Relaxed structures: Cmce P(010) on Fm-3m NaF(100)

4 cells of P(010) on 6 of NaF(100), with [001] along [001]; the film is strained by +3.7% and +1.4% in the plane and −0.9% along its normal. The learned potential PET-MAD placed the film on the substrate, for up to three pairs of terminations. DFT then relaxed up to 6 Å on each side of the interface, with the rest of the substrate held and the rest of the film rigid, and the same atoms of each slab alone.

The interface (F48Na48P80), relaxed in r2SCAN+rVV10:
176
Lattice="3.2144 3.2144 0 -9.6432 9.6432 0 0 0 56" pbc="T T F"
F -3.212 3.213 6.872
F 0.002 3.213 6.872
Na -1.607 4.819 6.908
Na 1.608 4.819 6.908
F -6.427 6.427 6.872
F -3.212 6.427 6.872
Na -4.821 8.033 6.908
Na -1.607 8.033 6.908
F -9.641 9.641 6.872
F -6.427 9.641 6.872
Na -8.035 11.248 6.908
Na -4.821 11.248 6.908
F -1.6 1.611 9.188
Na -3.209 3.217 9.183
Na 0.006 3.217 9.183
F -4.814 4.825 9.188
F -1.6 4.825 9.188
Na -6.423 6.432 9.183
Na -3.209 6.432 9.183
F -8.028 8.04 9.188
F -4.814 8.04 9.188
Na -9.637 9.646 9.183
Na -6.423 9.646 9.183
F -8.028 11.254 9.188
F 0 0 11.477
Na -1.607 1.607 11.477
Na 1.607 1.607 11.477
F -3.214 3.214 11.477
F 0 3.214 11.477
Na -4.822 4.822 11.477
Na -1.607 4.822 11.477
F -6.429 6.429 11.477
F -3.214 6.429 11.477
Na -8.036 8.036 11.477
Na -4.822 8.036 11.477
F -6.429 9.643 11.477
Na 0 0 13.75
F -1.607 1.607 13.75
F 1.607 1.607 13.75
Na -3.214 3.214 13.75
Na 0 3.214 13.75
F -4.822 4.822 13.75
F -1.607 4.822 13.75
Na -6.429 6.429 13.75
Na -3.214 6.429 13.75
F -8.036 8.036 13.75
F -4.822 8.036 13.75
Na -6.429 9.643 13.75
F 0 0 16.023
Na -1.607 1.607 16.023
Na 1.607 1.607 16.023
F -3.214 3.214 16.023
F 0 3.214 16.023
Na -4.822 4.822 16.023
Na -1.607 4.822 16.023
F -6.429 6.429 16.023
F -3.214 6.429 16.023
Na -8.036 8.036 16.023
Na -4.822 8.036 16.023
F -6.429 9.643 16.023
F 1.604 1.606 18.308
Na -3.213 3.217 18.305
Na -0.002 3.215 18.315
Na 3.211 3.213 18.305
F -4.82 4.825 18.314
F -1.606 4.825 18.309
F 1.606 4.822 18.314
Na -6.428 6.431 18.305
Na -3.213 6.432 18.315
F -4.821 8.038 18.309
Na -6.431 9.643 18.315
F -4.823 11.25 18.313
Na 1.599 1.603 20.593
F -3.211 3.222 20.585
F -0.004 3.215 20.613
F 3.206 3.21 20.584
Na -4.817 4.831 20.605
Na -1.604 4.829 20.594
Na 1.604 4.822 20.605
F -6.427 6.435 20.585
F -3.209 6.438 20.613
Na -4.82 8.042 20.593
F -6.433 9.643 20.613
Na -4.826 11.25 20.605
Na -3.208 3.227 22.836
Na 3.199 3.205 22.835
Na -6.425 6.439 22.836
F 1.588 1.594 22.863
Na -0.006 3.214 22.927
F -4.809 4.839 22.918
F -1.598 4.836 22.864
F 1.599 4.819 22.917
Na -3.206 6.443 22.925
F -4.816 8.047 22.864
Na -6.437 9.641 22.926
F -4.832 11.246 22.917
P -0.658 1.696 25.985
P -3.094 4.081 25.98
P 0.315 5.06 25.983
P -5.495 6.486 25.981
P -2.118 7.461 25.987
P -7.88 8.924 25.986
P -4.516 9.897 25.983
P -6.901 12.319 25.98
P -0.086 2.255 28.086
P -0.267 4.495 28.082
P -2.507 4.658 28.079
P -2.68 6.897 28.088
P -4.92 7.074 28.078
P -5.081 9.314 28.083
P -7.321 9.493 28.087
P -7.488 11.734 28.077
P -1.896 2.862 31.325
P 1.495 3.841 31.335
P -4.306 5.273 31.325
P -0.915 6.252 31.335
P -6.717 7.684 31.325
P -3.326 8.663 31.335
P -9.128 10.095 31.325
P -5.737 11.074 31.335
P 0.916 3.265 33.429
P -1.317 3.441 33.418
P -1.494 5.676 33.429
P -3.727 5.852 33.418
P -3.905 8.087 33.429
P -6.138 8.263 33.418
P -6.316 10.498 33.429
P -8.549 10.674 33.418
P -0.69 1.657 36.607
P -3.101 4.067 36.607
P 0.29 5.047 36.617
P -5.512 6.478 36.607
P -2.121 7.457 36.617
P -7.923 8.889 36.607
P -4.532 9.868 36.617
P -6.942 12.279 36.617
P -0.111 2.236 38.7
P -0.289 4.471 38.711
P -2.522 4.647 38.7
P -2.7 6.882 38.711
P -4.933 7.057 38.7
P -5.111 9.292 38.711
P -7.343 9.468 38.7
P -7.521 11.703 38.711
P -1.896 2.862 41.889
P 1.495 3.841 41.899
P -4.306 5.273 41.889
P -0.915 6.252 41.899
P -6.717 7.684 41.889
P -3.326 8.663 41.899
P -9.128 10.095 41.889
P -5.737 11.074 41.899
P 0.916 3.265 43.993
P -1.317 3.441 43.982
P -1.494 5.676 43.993
P -3.727 5.852 43.982
P -3.905 8.087 43.993
P -6.138 8.263 43.982
P -6.316 10.498 43.993
P -8.549 10.674 43.982
P -0.688 1.669 47.154
P -3.099 4.08 47.154
P 0.298 5.065 47.162
P -5.509 6.49 47.154
P -2.113 7.475 47.162
P -7.92 8.901 47.154
P -4.524 9.886 47.162
P -6.935 12.297 47.162
P -0.102 2.256 49.225
P -0.288 4.48 49.236
P -2.513 4.666 49.225
P -2.699 6.891 49.236
P -4.924 7.077 49.225
P -5.109 9.301 49.236
P -7.335 9.488 49.225
P -7.52 11.712 49.236

The strained slab of Cmce P(010) alone (P80), relaxed in r2SCAN+rVV10:
80
Lattice="3.2144 3.2144 0 -9.6432 9.6432 0 0 0 38.4" pbc="T T F"
P -0.697 1.648 7.583
P -3.107 4.058 7.582
P 0.282 5.037 7.584
P -5.518 6.47 7.582
P -2.128 7.448 7.584
P -7.929 8.88 7.583
P -4.539 9.858 7.583
P -6.95 12.269 7.585
P -0.121 2.222 9.68
P -0.292 4.462 9.681
P -2.532 4.633 9.679
P -2.703 6.873 9.681
P -4.943 7.043 9.679
P -5.114 9.284 9.68
P -7.354 9.454 9.68
P -7.525 11.694 9.681
P -1.905 2.842 12.867
P 1.486 3.821 12.877
P -4.316 5.253 12.867
P -0.925 6.232 12.877
P -6.727 7.664 12.867
P -3.336 8.643 12.877
P -9.138 10.075 12.867
P -5.747 11.054 12.877
P 0.907 3.246 14.971
P -1.326 3.421 14.96
P -1.504 5.657 14.971
P -3.737 5.832 14.96
P -3.915 8.067 14.971
P -6.148 8.243 14.96
P -6.326 10.478 14.971
P -8.559 10.654 14.96
P -0.7 1.637 18.149
P -3.111 4.048 18.149
P -5.522 6.459 18.149
P -7.932 8.869 18.149
P 0.28 5.027 18.159
P -2.131 7.438 18.159
P -4.541 9.848 18.159
P -6.952 12.259 18.159
P -0.121 2.216 20.241
P -2.532 4.627 20.241
P -4.942 7.038 20.241
P -7.353 9.448 20.241
P -0.299 4.451 20.252
P -2.71 6.862 20.252
P -5.12 9.273 20.252
P -7.531 11.683 20.252
P -1.905 2.842 23.43
P 1.486 3.821 23.44
P -4.316 5.253 23.43
P -0.925 6.232 23.44
P -6.727 7.664 23.43
P -3.336 8.643 23.44
P -9.138 10.075 23.43
P -5.747 11.054 23.44
P 0.907 3.246 25.534
P -1.326 3.421 25.523
P -1.504 5.657 25.534
P -3.737 5.832 25.523
P -3.915 8.067 25.534
P -6.148 8.243 25.523
P -6.326 10.478 25.534
P -8.559 10.654 25.523
P -0.698 1.649 28.695
P -3.108 4.06 28.695
P 0.288 5.045 28.704
P -5.519 6.471 28.695
P -2.123 7.456 28.704
P -7.93 8.881 28.695
P -4.534 9.867 28.704
P -6.945 12.277 28.704
P -0.112 2.236 30.767
P -0.298 4.46 30.777
P -2.523 4.647 30.767
P -2.708 6.871 30.777
P -4.934 7.057 30.767
P -5.119 9.282 30.777
P -7.344 9.468 30.767
P -7.53 11.692 30.777
